Relaxed point defects in RuMg3O4 (I-43m)

Each is one defect in a periodic cell, named by the atoms that it adds and removes. Nearby atoms may have rearranged, and its site needn't be the most stable one. Unless it was free, the lattice is the bulk crystal's, which may come from another functional.

Mg in place of one O atom (Mg49O63Ru16, charge +2), loosely relaxed in r2SCAN:
128
Lattice="-8.4818 -8.4818 0 -8.4818 0 -8.4818 0 -8.4818 -8.4818" pbc="T T T"
Ru -15.871 -15.874 -15.871
Mg -13.767 -13.769 -15.878
Mg -11.668 -11.67 -15.902
Ru -9.6 -9.603 -15.925
Mg -13.768 -15.88 -13.768
Mg -15.879 -13.769 -13.768
O -13.798 -13.799 -13.796
Ru -11.617 -13.81 -13.809
Mg -9.553 -11.669 -13.831
Ru -13.809 -11.618 -13.81
O -11.621 -11.622 -13.792
Mg -11.668 -9.554 -13.83
O -9.534 -9.536 -13.828
Mg -7.362 -9.537 -13.847
Mg -9.535 -7.364 -13.847
O -7.41 -7.412 -13.717
Mg -9.304 -9.302 -12.003
O -7.358 -9.505 -11.757
O -9.504 -7.358 -11.757
Mg -11.669 -15.903 -11.669
Mg -9.553 -13.83 -11.669
Mg -15.901 -11.67 -11.669
Mg -13.829 -9.555 -11.669
Mg -5.284 -9.549 -11.674
Mg -7.368 -7.369 -11.662
Mg -9.548 -5.285 -11.674
Ru -13.81 -13.811 -11.616
O -11.624 -13.793 -11.622
O -13.791 -11.625 -11.623
Ru -11.6 -11.601 -11.6
Mg -7.402 -11.643 -11.642
O -5.296 -7.483 -11.647
Mg -11.643 -7.402 -11.642
O -7.482 -5.296 -11.648
O -9.465 -11.465 -11.462
O -11.463 -9.467 -11.466
Mg -10.063 -10.064 -10.062
Ru -9.601 -15.926 -9.599
Mg -11.668 -13.831 -9.553
Mg -13.83 -11.669 -9.554
Ru -15.925 -9.601 -9.6
Ru -7.5 -9.551 -9.552
O -5.287 -9.571 -9.571
Mg -3.193 -9.558 -9.557
O -3.27 -7.439 -9.553
O -9.57 -5.287 -9.571
O -7.437 -3.271 -9.554
Mg -9.557 -3.193 -9.557
O -9.534 -13.831 -9.536
Mg -7.361 -13.848 -9.536
O -7.358 -11.757 -9.504
Mg -5.285 -11.675 -9.548
O -11.463 -11.466 -9.466
O -13.829 -9.536 -9.536
Ru -9.552 -7.499 -9.55
Mg -13.847 -7.363 -9.535
O -11.756 -7.359 -9.504
O -7.424 -7.424 -9.539
Mg -5.304 -7.435 -9.533
Mg -11.674 -5.285 -9.548
Mg -7.434 -5.304 -9.533
O -5.285 -5.287 -9.463
Mg -9.303 -12.006 -9.303
Mg -12.003 -9.304 -9.304
O -5.295 -11.648 -7.481
Ru -9.551 -9.554 -7.499
O -11.647 -5.297 -7.481
O -3.157 -5.284 -7.519
O -5.282 -3.158 -7.519
Mg -9.534 -13.849 -7.363
O -7.409 -13.718 -7.41
O -9.504 -11.759 -7.358
Mg -7.368 -11.664 -7.369
Mg -11.641 -11.643 -7.402
O -3.27 -9.555 -7.437
Mg -13.847 -9.535 -7.363
O -11.757 -9.505 -7.359
O -7.425 -9.539 -7.424
Mg -5.304 -9.534 -7.434
O -13.716 -7.41 -7.41
Mg -11.662 -7.369 -7.368
O -9.538 -7.427 -7.424
Ru -7.364 -7.366 -7.364
O -5.215 -7.41 -7.41
Mg -3.177 -7.436 -7.434
O -1.096 -7.413 -7.411
Mg -9.532 -5.305 -7.435
Mg -5.282 -5.284 -7.406
O -7.409 -5.217 -7.41
O -9.553 -3.272 -7.437
Mg -7.434 -3.178 -7.435
O -7.411 -1.098 -7.411
Mg -9.547 -11.674 -5.285
O -7.48 -11.649 -5.295
O -9.57 -9.571 -5.286
Mg -11.673 -9.548 -5.285
Mg -7.434 -9.534 -5.304
O -5.285 -9.465 -5.287
O -11.648 -7.481 -5.295
O -3.158 -7.519 -5.282
Mg -9.533 -7.436 -5.303
Mg -5.283 -7.408 -5.283
O -9.463 -5.287 -5.287
Mg -7.407 -5.284 -5.283
O -5.318 -5.319 -5.317
Ru -3.141 -5.346 -5.346
O -0.977 -5.304 -5.304
O -7.518 -3.16 -5.282
O -3.17 -3.171 -5.335
Ru -5.345 -3.143 -5.346
O -5.303 -0.978 -5.304
O -7.41 -7.412 -5.216
O -7.436 -9.555 -3.27
O -9.554 -7.437 -3.27
Mg -9.557 -9.558 -3.192
O -5.283 -7.52 -3.158
Mg -7.434 -7.435 -3.177
O -7.519 -5.283 -3.159
O -3.172 -5.334 -3.171
O -5.333 -3.173 -3.172
Ru -3.151 -3.152 -3.152
O -0.992 -3.188 -3.187
O -3.187 -0.993 -3.188
Ru -5.346 -5.347 -3.141
O -7.409 -7.41 -1.097
O -1.122 -1.123 -1.121
O -5.302 -5.304 -0.977
O -3.188 -3.189 -0.993

Mg in place of one O atom (Mg49O63Ru16, charge -2), loosely relaxed in r2SCAN:
128
Lattice="-8.4818 -8.4818 0 -8.4818 0 -8.4818 0 -8.4818 -8.4818" pbc="T T T"
Mg -16.329 -16.33 -16.33
Mg -13.853 -13.853 -15.863
Mg -11.702 -11.702 -15.882
Ru -9.632 -9.63 -15.854
Ru -15.519 -15.515 -14.391
Ru -11.608 -13.837 -13.819
O -13.716 -13.715 -13.765
O -11.677 -11.676 -13.799
Mg -9.563 -11.694 -13.765
Ru -13.837 -11.608 -13.819
Mg -11.695 -9.563 -13.765
Mg -7.419 -9.493 -13.798
Mg -9.495 -7.425 -13.799
O -9.662 -9.661 -13.705
Mg -13.485 -16.033 -13.551
Mg -16.035 -13.483 -13.548
Mg -7.397 -7.397 -11.84
Mg -9.551 -13.775 -11.679
Mg -7.416 -11.674 -11.684
Mg -13.774 -9.55 -11.678
O -7.413 -9.608 -11.697
Mg -9.528 -9.53 -11.677
Mg -11.673 -7.416 -11.683
O -9.605 -7.414 -11.699
Mg -11.584 -15.909 -11.59
Ru -13.825 -13.825 -11.617
O -11.631 -13.833 -11.618
O -9.484 -11.677 -11.65
Mg -15.91 -11.583 -11.589
O -13.833 -11.631 -11.618
Ru -11.637 -11.637 -11.624
Mg -5.299 -9.576 -11.646
O -11.677 -9.484 -11.65
Mg -9.576 -5.299 -11.647
O -5.151 -7.515 -11.538
O -7.515 -5.151 -11.538
Ru -9.621 -15.863 -9.635
O -9.571 -13.719 -9.569
O -7.425 -11.734 -9.576
Ru -15.862 -9.622 -9.632
O -13.719 -9.573 -9.568
O -9.578 -9.578 -9.577
Ru -7.386 -9.588 -9.577
O -11.733 -7.426 -9.575
Ru -9.586 -7.389 -9.581
O -7.399 -7.4 -9.591
Mg -11.673 -13.777 -9.528
Mg -7.431 -13.784 -9.548
Mg -13.776 -11.675 -9.529
O -11.661 -11.662 -9.47
Mg -9.543 -11.666 -9.542
Mg -5.31 -11.686 -9.537
O -5.227 -9.574 -9.532
Mg -3.184 -9.553 -9.514
Mg -11.665 -9.544 -9.542
Mg -13.783 -7.431 -9.548
Mg -5.323 -7.437 -9.53
O -3.254 -7.424 -9.502
Mg -11.686 -5.31 -9.537
Mg -7.438 -5.324 -9.53
O -5.312 -5.313 -9.45
O -9.574 -5.228 -9.532
O -7.423 -3.256 -9.501
Mg -9.553 -3.184 -9.514
O -7.444 -13.667 -7.516
O -5.319 -11.668 -7.493
O -13.668 -7.445 -7.515
O -1.29 -7.425 -7.51
O -11.669 -5.319 -7.493
O -3.194 -5.29 -7.487
O -5.29 -3.194 -7.487
O -7.424 -1.29 -7.508
Mg -9.495 -13.814 -7.359
Mg -11.675 -11.675 -7.411
O -9.562 -11.724 -7.437
Mg -7.438 -11.659 -7.449
O -11.724 -9.562 -7.437
Ru -9.578 -9.576 -7.39
O -7.393 -9.564 -7.379
Mg -5.325 -9.558 -7.42
O -3.288 -9.575 -7.397
Mg -13.813 -9.497 -7.362
Mg -11.66 -7.438 -7.45
O -9.565 -7.392 -7.38
Ru -7.388 -7.387 -7.404
O -5.247 -7.428 -7.429
Mg -3.241 -7.418 -7.397
Mg -9.559 -5.324 -7.42
Mg -5.299 -5.299 -7.404
O -7.429 -5.247 -7.429
O -9.575 -3.288 -7.396
Mg -7.418 -3.242 -7.397
Mg -9.579 -11.59 -5.294
O -7.527 -11.544 -5.288
Mg -11.593 -9.578 -5.294
Mg -7.422 -9.508 -5.323
O -5.32 -9.432 -5.309
O -11.546 -7.527 -5.288
O -3.199 -7.501 -5.301
Mg -9.509 -7.421 -5.324
O -7.418 -7.418 -5.255
Mg -5.303 -7.418 -5.302
O -5.396 -5.396 -5.34
O -9.432 -5.32 -5.31
Mg -7.418 -5.303 -5.303
Ru -3.193 -5.329 -5.329
O -1.107 -5.12 -5.251
O -7.501 -3.199 -5.302
Ru -5.33 -3.193 -5.329
O -3.145 -3.144 -5.313
O -5.124 -1.107 -5.252
O -9.532 -9.531 -5.229
O -7.408 -9.508 -3.296
O -9.508 -7.408 -3.297
Mg -9.519 -9.519 -3.162
O -5.301 -7.505 -3.188
Mg -7.408 -7.408 -3.228
O -7.505 -5.302 -3.189
Ru -5.353 -5.353 -3.142
O -3.179 -5.318 -3.136
O -5.317 -3.18 -3.137
Ru -3.139 -3.139 -3.124
O -0.989 -3.12 -3.134
O -3.121 -0.989 -3.136
O -7.394 -7.395 -1.226
O -1.098 -1.099 -1.078
O -5.302 -5.303 -0.995
O -3.183 -3.183 -0.97

Mg in place of one O atom (Mg49O63Ru16, charge -4), loosely relaxed in r2SCAN:
128
Lattice="-8.4818 -8.4818 0 -8.4818 0 -8.4818 0 -8.4818 -8.4818" pbc="T T T"
Ru -15.864 -15.866 -15.851
Mg -13.799 -13.757 -15.892
Mg -11.688 -11.671 -15.901
Ru -9.569 -9.566 -15.835
Mg -13.794 -15.887 -13.772
O -13.814 -13.788 -13.791
Ru -11.637 -13.833 -13.834
Mg -15.92 -13.721 -13.759
Mg -9.583 -11.694 -13.802
Ru -13.831 -11.612 -13.795
O -11.645 -11.637 -13.846
Mg -7.454 -9.507 -13.848
Mg -11.644 -9.543 -13.72
O -9.584 -9.53 -13.692
Mg -9.53 -7.379 -13.747
O -7.426 -7.295 -13.74
O -7.396 -9.196 -11.992
Mg -7.376 -12.051 -11.944
O -9.602 -11.966 -11.846
Mg -11.69 -15.919 -11.68
Mg -9.595 -13.927 -11.742
Ru -11.683 -11.666 -11.659
O -11.712 -9.464 -11.671
O -9.608 -7.319 -11.738
O -11.677 -13.856 -11.646
Ru -13.847 -13.793 -11.609
Mg -15.922 -11.646 -11.65
O -13.89 -11.605 -11.599
Mg -13.778 -9.554 -11.642
Mg -5.399 -9.514 -11.615
Mg -9.673 -9.407 -11.584
Mg -11.679 -7.379 -11.623
O -5.268 -7.439 -11.643
Mg -7.469 -7.32 -11.587
O -7.521 -5.251 -11.641
Mg -9.589 -5.24 -11.622
Ru -7.779 -10.341 -10.421
Mg -9.668 -11.858 -9.796
Ru -9.585 -15.898 -9.559
Ru -15.865 -9.593 -9.566
Mg -11.67 -9.567 -9.561
O -11.758 -7.386 -9.56
O -9.596 -5.059 -9.561
Mg -7.444 -13.915 -9.481
Mg -11.701 -13.792 -9.531
O -9.608 -13.806 -9.544
O -11.813 -11.802 -9.526
Mg -13.81 -11.674 -9.536
Mg -5.447 -11.609 -9.537
O -13.724 -9.542 -9.538
Mg -3.195 -9.503 -9.493
Mg -13.769 -7.431 -9.508
Ru -9.552 -7.45 -9.53
O -3.224 -7.367 -9.512
Mg -5.231 -7.301 -9.519
O -7.283 -7.167 -9.483
Mg -11.672 -5.274 -9.536
Mg -7.493 -5.238 -9.522
O -7.427 -3.236 -9.528
Mg -9.584 -3.12 -9.542
O -5.312 -5.274 -9.447
O -7.414 -12.057 -9.322
O -5.143 -9.343 -9.325
Mg -7.086 -8.985 -8.917
Ru -9.464 -9.837 -8.549
O -5.276 -11.655 -7.455
Mg -11.573 -11.57 -7.472
Mg -11.568 -7.493 -7.466
O -11.677 -5.289 -7.496
Mg -9.571 -5.289 -7.478
O -3.181 -5.288 -7.469
O -5.326 -3.159 -7.509
Mg -9.537 -13.748 -7.386
Mg -7.548 -11.531 -7.43
Mg -13.771 -9.53 -7.408
O -11.789 -9.526 -7.373
O -13.713 -7.396 -7.401
Mg -3.169 -7.381 -7.366
O -1.101 -7.366 -7.353
O -9.533 -7.256 -7.354
O -7.441 -5.169 -7.44
Mg -5.285 -5.243 -7.389
O -9.577 -3.226 -7.409
Mg -7.437 -3.161 -7.439
O -7.381 -1.103 -7.404
O -7.422 -13.758 -7.327
O -9.578 -11.786 -7.269
Mg -5.175 -9.546 -7.255
O -3.197 -9.514 -7.338
O -5.196 -7.333 -7.323
Ru -7.375 -7.284 -7.247
O -7.115 -9.458 -7.089
Mg -9.555 -7.53 -5.378
O -9.482 -5.38 -5.358
Mg -7.461 -5.395 -5.381
O -7.534 -3.225 -5.4
Mg -9.578 -11.593 -5.285
O -7.501 -11.646 -5.263
Mg -11.647 -9.546 -5.329
O -11.669 -7.493 -5.302
O -3.174 -7.467 -5.264
O -5.381 -5.319 -5.314
Ru -3.164 -5.303 -5.314
O -1.021 -5.28 -5.253
Ru -5.355 -3.12 -5.349
O -3.201 -3.142 -5.304
O -5.313 -0.964 -5.315
Mg -7.501 -9.554 -5.235
O -5.213 -9.462 -5.198
O -7.42 -7.458 -5.156
Mg -5.293 -7.41 -5.244
O -9.58 -9.547 -5.13
Mg -9.591 -9.548 -3.154
O -7.422 -9.548 -3.221
O -9.586 -7.464 -3.236
Mg -7.439 -7.49 -3.15
O -7.531 -5.484 -3.208
O -5.279 -3.175 -3.172
O -0.957 -3.136 -3.158
O -5.322 -7.523 -3.142
Ru -5.357 -5.362 -3.122
O -3.195 -5.288 -3.138
Ru -3.151 -3.108 -3.119
O -3.238 -0.959 -3.123
O -7.384 -7.446 -1.084
O -1.101 -1.104 -1.068
O -5.294 -5.356 -0.97
O -3.241 -3.117 -0.958

Mg in place of one O atom (Mg49O63Ru16, charge +1, atomic moments summing to 3 μB), loosely relaxed in r2SCAN:
128
Lattice="-8.4818 -8.4818 0 -8.4818 0 -8.4818 0 -8.4818 -8.4818" pbc="T T T"
Ru -15.861 -15.864 -15.863
Mg -13.759 -13.76 -15.881
Mg -11.655 -11.657 -15.902
Ru -9.588 -9.59 -15.906
Mg -13.759 -15.882 -13.759
Mg -15.881 -13.761 -13.759
O -13.799 -13.8 -13.798
Ru -11.615 -13.815 -13.814
Mg -9.55 -11.674 -13.812
Ru -13.814 -11.616 -13.815
O -11.626 -11.627 -13.816
Mg -11.672 -9.551 -13.811
O -9.528 -9.53 -13.811
Mg -7.352 -9.541 -13.842
Mg -9.54 -7.353 -13.842
O -7.407 -7.408 -13.709
Mg -9.269 -9.27 -11.989
O -7.337 -9.517 -11.774
O -9.516 -7.338 -11.774
Mg -11.656 -15.903 -11.656
Mg -9.55 -13.812 -11.673
Mg -15.902 -11.657 -11.656
Mg -7.396 -11.657 -11.656
Mg -13.81 -9.551 -11.674
O -5.281 -7.483 -11.651
Mg -11.656 -7.398 -11.655
Mg -7.35 -7.351 -11.653
O -7.482 -5.282 -11.651
Ru -13.815 -13.816 -11.615
O -11.628 -13.816 -11.626
O -13.815 -11.63 -11.627
Ru -11.638 -11.639 -11.638
O -9.49 -11.551 -11.55
O -11.551 -9.491 -11.551
Mg -5.265 -9.546 -11.642
Mg -9.545 -5.266 -11.642
Mg -10.174 -10.176 -10.173
Ru -9.588 -15.908 -9.588
Ru -15.908 -9.589 -9.589
Ru -7.646 -9.605 -9.606
O -5.199 -9.554 -9.553
Ru -9.605 -7.649 -9.606
O -7.411 -7.412 -9.585
O -9.553 -5.199 -9.552
Mg -11.673 -13.812 -9.55
O -9.527 -13.813 -9.53
Mg -7.351 -13.843 -9.541
O -7.336 -11.774 -9.516
Mg -13.811 -11.674 -9.55
O -11.55 -11.552 -9.49
Mg -5.265 -11.643 -9.545
O -13.812 -9.529 -9.529
Mg -3.174 -9.542 -9.541
Mg -5.312 -7.46 -9.53
Mg -13.842 -7.353 -9.54
O -3.255 -7.416 -9.541
O -11.774 -7.338 -9.516
Mg -11.641 -5.267 -9.545
Mg -7.459 -5.313 -9.53
O -5.296 -5.298 -9.464
O -7.415 -3.255 -9.541
Mg -9.541 -3.175 -9.54
Mg -9.267 -11.991 -9.269
Mg -11.99 -9.269 -9.27
Ru -9.605 -9.607 -7.643
O -5.281 -11.651 -7.481
Mg -5.312 -9.531 -7.46
O -11.65 -5.283 -7.481
Mg -9.529 -5.314 -7.46
O -3.166 -5.29 -7.508
O -5.289 -3.167 -7.509
Mg -9.539 -13.844 -7.353
O -7.406 -13.71 -7.407
Mg -11.655 -11.656 -7.397
Mg -7.35 -11.654 -7.351
O -7.414 -9.585 -7.413
Mg -13.842 -9.54 -7.353
O -3.255 -9.543 -7.414
O -13.708 -7.407 -7.406
Mg -11.653 -7.352 -7.351
O -9.583 -7.418 -7.412
Ru -7.392 -7.393 -7.392
O -5.232 -7.41 -7.41
Mg -3.183 -7.433 -7.432
O -1.09 -7.4 -7.397
Mg -5.294 -5.296 -7.413
O -7.409 -5.233 -7.411
O -9.541 -3.257 -7.414
Mg -7.432 -3.184 -7.432
O -7.398 -1.092 -7.397
O -9.515 -11.775 -7.338
O -11.774 -9.516 -7.338
O -7.481 -11.652 -5.281
Mg -9.544 -11.643 -5.266
Mg -11.642 -9.546 -5.266
Mg -7.459 -9.531 -5.312
O -5.297 -9.465 -5.298
O -11.651 -7.482 -5.281
Mg -9.53 -7.461 -5.312
O -3.167 -7.509 -5.289
Mg -5.295 -7.414 -5.295
O -9.464 -5.299 -5.298
Mg -7.413 -5.297 -5.295
O -5.322 -5.323 -5.321
Ru -3.141 -5.34 -5.339
O -0.978 -5.292 -5.292
O -7.508 -3.169 -5.289
O -3.164 -3.166 -5.326
Ru -5.338 -3.142 -5.339
O -5.291 -0.979 -5.292
O -9.552 -9.553 -5.198
O -7.41 -7.412 -5.232
O -7.414 -9.543 -3.255
O -9.542 -7.415 -3.255
Mg -9.54 -9.541 -3.173
O -5.289 -7.51 -3.168
Mg -7.431 -7.432 -3.183
O -7.509 -5.29 -3.168
O -3.167 -5.325 -3.166
O -5.324 -3.168 -3.167
O -0.985 -3.172 -3.172
O -3.171 -0.986 -3.172
Ru -5.339 -5.34 -3.14
Ru -3.142 -3.143 -3.142
O -7.396 -7.397 -1.092
O -1.105 -1.105 -1.103
O -5.291 -5.292 -0.978
O -3.171 -3.173 -0.985

Mg in place of one O atom (Mg49O63Ru16, charge -1, atomic moments summing to 0.9 μB), loosely relaxed in r2SCAN:
128
Lattice="-8.4818 -8.4818 0 -8.4818 0 -8.4818 0 -8.4818 -8.4818" pbc="T T T"
Mg -16.336 -16.333 -16.344
Mg -13.837 -13.83 -15.87
Mg -11.699 -11.7 -15.884
Ru -9.633 -9.632 -15.856
Ru -15.579 -15.516 -14.415
Ru -11.605 -13.828 -13.815
O -13.704 -13.704 -13.765
O -11.672 -11.674 -13.798
Mg -9.562 -11.699 -13.766
Ru -13.826 -11.602 -13.815
Mg -11.701 -9.569 -13.765
Mg -7.441 -9.527 -13.8
Mg -9.562 -7.474 -13.808
O -9.653 -9.655 -13.708
Mg -13.49 -15.984 -13.571
Mg -15.952 -13.436 -13.563
Mg -7.403 -7.422 -11.768
Mg -9.546 -13.776 -11.677
Mg -7.414 -11.676 -11.677
O -7.415 -9.6 -11.709
Mg -5.297 -9.574 -11.65
Mg -13.776 -9.545 -11.673
Mg -9.535 -9.542 -11.668
Mg -11.675 -7.418 -11.671
O -9.591 -7.418 -11.719
Mg -9.568 -5.301 -11.65
Mg -11.595 -15.909 -11.597
Ru -13.816 -13.819 -11.619
O -11.63 -13.83 -11.62
O -9.481 -11.677 -11.65
Mg -15.907 -11.587 -11.589
O -13.83 -11.629 -11.618
Ru -11.634 -11.637 -11.624
O -11.675 -9.483 -11.648
O -5.181 -7.51 -11.559
O -7.507 -5.183 -11.565
Ru -9.62 -15.862 -9.639
O -9.566 -13.723 -9.564
O -7.424 -11.735 -9.567
Ru -15.862 -9.619 -9.631
O -13.723 -9.566 -9.558
O -9.576 -9.576 -9.575
Ru -7.388 -9.586 -9.579
O -11.741 -7.427 -9.557
Ru -9.588 -7.39 -9.584
O -7.401 -7.399 -9.596
Mg -11.672 -13.775 -9.53
Mg -7.426 -13.784 -9.545
Mg -13.773 -11.673 -9.529
O -11.66 -11.661 -9.468
Mg -9.543 -11.666 -9.539
Mg -5.308 -11.684 -9.539
O -5.23 -9.569 -9.535
Mg -3.187 -9.556 -9.52
Mg -11.666 -9.545 -9.537
Mg -13.79 -7.427 -9.536
Mg -5.32 -7.436 -9.53
O -3.255 -7.425 -9.512
Mg -11.683 -5.309 -9.539
Mg -7.434 -5.32 -9.531
O -5.312 -5.314 -9.455
O -9.566 -5.231 -9.536
O -7.424 -3.254 -9.51
Mg -9.555 -3.187 -9.519
O -7.432 -13.682 -7.488
Mg -7.438 -11.652 -7.451
O -5.319 -11.665 -7.49
O -13.715 -7.436 -7.46
O -1.285 -7.429 -7.502
O -11.67 -5.321 -7.49
O -3.191 -5.292 -7.485
O -5.29 -3.194 -7.486
O -7.426 -1.276 -7.494
Mg -9.502 -13.813 -7.376
Mg -11.673 -11.674 -7.411
O -9.557 -11.731 -7.426
O -11.732 -9.557 -7.427
Ru -9.581 -9.577 -7.393
O -7.4 -9.56 -7.392
Mg -5.327 -9.553 -7.422
O -3.284 -9.575 -7.399
Mg -13.812 -9.512 -7.367
Mg -11.668 -7.438 -7.442
O -9.57 -7.398 -7.397
Ru -7.393 -7.389 -7.405
O -5.248 -7.423 -7.423
Mg -3.244 -7.421 -7.408
Mg -9.554 -5.325 -7.422
Mg -5.296 -5.297 -7.408
O -7.422 -5.244 -7.424
O -9.574 -3.284 -7.399
Mg -7.419 -3.239 -7.404
Mg -9.575 -11.613 -5.296
O -7.519 -11.524 -5.292
Mg -11.612 -9.579 -5.294
Mg -7.426 -9.498 -5.322
O -5.324 -9.435 -5.309
O -11.553 -7.521 -5.29
O -3.198 -7.504 -5.3
Mg -9.512 -7.423 -5.325
Mg -5.3 -7.415 -5.296
O -5.358 -5.372 -5.337
O -9.434 -5.322 -5.311
Mg -7.41 -5.297 -5.299
Ru -3.163 -5.337 -5.328
O -1.042 -5.191 -5.261
O -7.497 -3.19 -5.302
Ru -5.328 -3.181 -5.329
O -3.146 -3.156 -5.314
O -5.172 -1.076 -5.258
O -9.539 -9.536 -5.229
O -7.415 -7.41 -5.25
O -7.411 -9.512 -3.279
O -9.516 -7.411 -3.285
Mg -9.527 -9.526 -3.17
O -5.297 -7.501 -3.183
Mg -7.409 -7.406 -3.218
O -7.498 -5.297 -3.187
Ru -5.343 -5.348 -3.141
O -3.169 -5.323 -3.142
O -5.315 -3.177 -3.142
Ru -3.137 -3.143 -3.125
O -0.985 -3.138 -3.148
O -3.135 -0.991 -3.146
O -7.399 -7.397 -1.211
O -1.099 -1.099 -1.084
O -5.303 -5.306 -0.993
O -3.183 -3.185 -0.972

Mg in place of one O atom (Mg49O63Ru16, charge -3, atomic moments summing to 1 μB), loosely relaxed in r2SCAN:
128
Lattice="-8.4818 -8.4818 0 -8.4818 0 -8.4818 0 -8.4818 -8.4818" pbc="T T T"
Mg -11.633 -11.698 -15.963
Ru -15.849 -15.856 -15.866
Mg -13.766 -13.76 -15.889
Ru -9.56 -9.588 -15.913
O -11.621 -11.62 -14.026
Mg -9.53 -7.384 -13.851
Mg -13.762 -15.882 -13.765
Mg -15.887 -13.759 -13.769
O -13.804 -13.8 -13.807
Ru -11.614 -13.793 -13.818
Mg -9.575 -11.673 -13.808
Ru -13.798 -11.616 -13.819
Mg -11.701 -9.581 -13.821
O -9.544 -9.516 -13.82
Mg -7.408 -9.531 -13.771
O -7.386 -7.404 -13.721
Mg -9.765 -9.398 -11.922
O -9.57 -7.307 -11.923
O -9.421 -11.66 -11.792
O -11.765 -9.403 -11.806
Mg -11.654 -15.878 -11.671
Mg -9.562 -13.707 -11.671
Mg -15.885 -11.67 -11.669
Mg -13.776 -9.554 -11.683
O -7.342 -9.534 -11.733
Mg -5.277 -9.535 -11.674
O -5.269 -7.481 -11.667
Mg -11.693 -7.383 -11.684
Mg -9.546 -5.306 -11.656
O -7.488 -5.299 -11.66
Ru -13.816 -13.806 -11.62
O -11.629 -13.828 -11.614
O -13.838 -11.631 -11.623
Ru -11.597 -11.588 -11.563
Mg -7.431 -11.61 -11.631
Mg -7.478 -7.452 -11.619
Ru -8.995 -9.952 -9.81
Ru -9.74 -7.686 -9.708
Ru -9.569 -15.892 -9.579
Ru -15.852 -9.583 -9.587
Mg -11.64 -9.611 -9.582
O -5.139 -9.535 -9.551
Mg -3.144 -9.534 -9.554
O -3.228 -7.402 -9.553
O -11.841 -7.348 -9.589
O -7.202 -7.334 -9.568
Mg -5.22 -7.339 -9.564
Mg -11.636 -5.314 -9.552
O -9.557 -5.2 -9.55
Mg -9.519 -3.196 -9.555
Mg -11.757 -13.8 -9.53
O -9.561 -13.797 -9.524
Mg -7.422 -13.742 -9.524
Mg -13.797 -11.676 -9.523
O -7.341 -11.695 -9.536
Mg -5.278 -11.673 -9.534
O -13.709 -9.54 -9.537
Mg -13.803 -7.419 -9.538
Mg -7.47 -5.353 -9.537
O -5.328 -5.296 -9.456
O -7.412 -3.256 -9.547
Mg -9.931 -11.95 -9.261
O -11.854 -11.805 -9.196
Mg -6.975 -9.255 -9.228
Ru -9.71 -9.312 -7.689
O -5.249 -11.681 -7.496
O -3.211 -9.524 -7.451
O -3.203 -5.387 -7.455
O -11.647 -5.32 -7.503
Mg -9.535 -5.331 -7.451
O -9.519 -3.256 -7.451
Mg -9.538 -13.842 -7.351
O -7.404 -13.701 -7.409
Mg -7.517 -11.579 -7.45
Mg -13.799 -9.531 -7.41
O -13.703 -7.396 -7.402
Mg -11.606 -7.429 -7.446
Ru -7.385 -7.368 -7.355
O -5.207 -7.43 -7.435
Mg -3.177 -7.431 -7.429
O -1.081 -7.405 -7.398
Mg -5.324 -5.305 -7.403
O -7.43 -5.225 -7.403
Mg -7.442 -3.175 -7.426
O -5.393 -3.181 -7.433
O -7.386 -1.072 -7.397
O -9.616 -11.881 -7.281
Mg -11.727 -11.66 -7.266
O -11.827 -9.569 -7.298
O -7.111 -9.577 -7.294
Mg -5.18 -9.58 -7.327
O -9.503 -7.269 -7.122
O -3.198 -7.486 -5.356
O -7.486 -11.657 -5.285
Mg -9.546 -11.638 -5.292
Mg -11.634 -9.523 -5.275
Mg -7.453 -9.53 -5.337
O -5.28 -9.46 -5.279
O -11.67 -7.474 -5.262
Mg -5.313 -7.417 -5.305
O -9.466 -5.268 -5.273
Mg -7.436 -5.276 -5.28
O -5.345 -5.33 -5.324
Ru -3.15 -5.339 -5.318
O -0.985 -5.302 -5.295
O -7.492 -3.161 -5.33
Ru -5.351 -3.133 -5.302
O -5.306 -0.978 -5.288
O -9.554 -9.544 -5.167
Mg -9.541 -7.421 -5.218
O -7.412 -7.397 -5.201
O -3.173 -3.154 -5.247
O -7.408 -9.539 -3.253
Mg -9.52 -9.547 -3.176
O -5.343 -7.473 -3.188
O -9.536 -7.393 -3.225
Mg -7.421 -7.409 -3.167
O -7.5 -5.294 -3.154
O -0.97 -3.182 -3.174
O -3.161 -0.965 -3.163
Ru -5.346 -5.321 -3.128
O -3.172 -5.286 -3.148
O -5.297 -3.146 -3.127
Ru -3.128 -3.127 -3.119
O -7.39 -7.388 -1.089
O -1.072 -1.119 -1.127
O -5.313 -5.292 -0.979
O -3.161 -3.173 -0.983
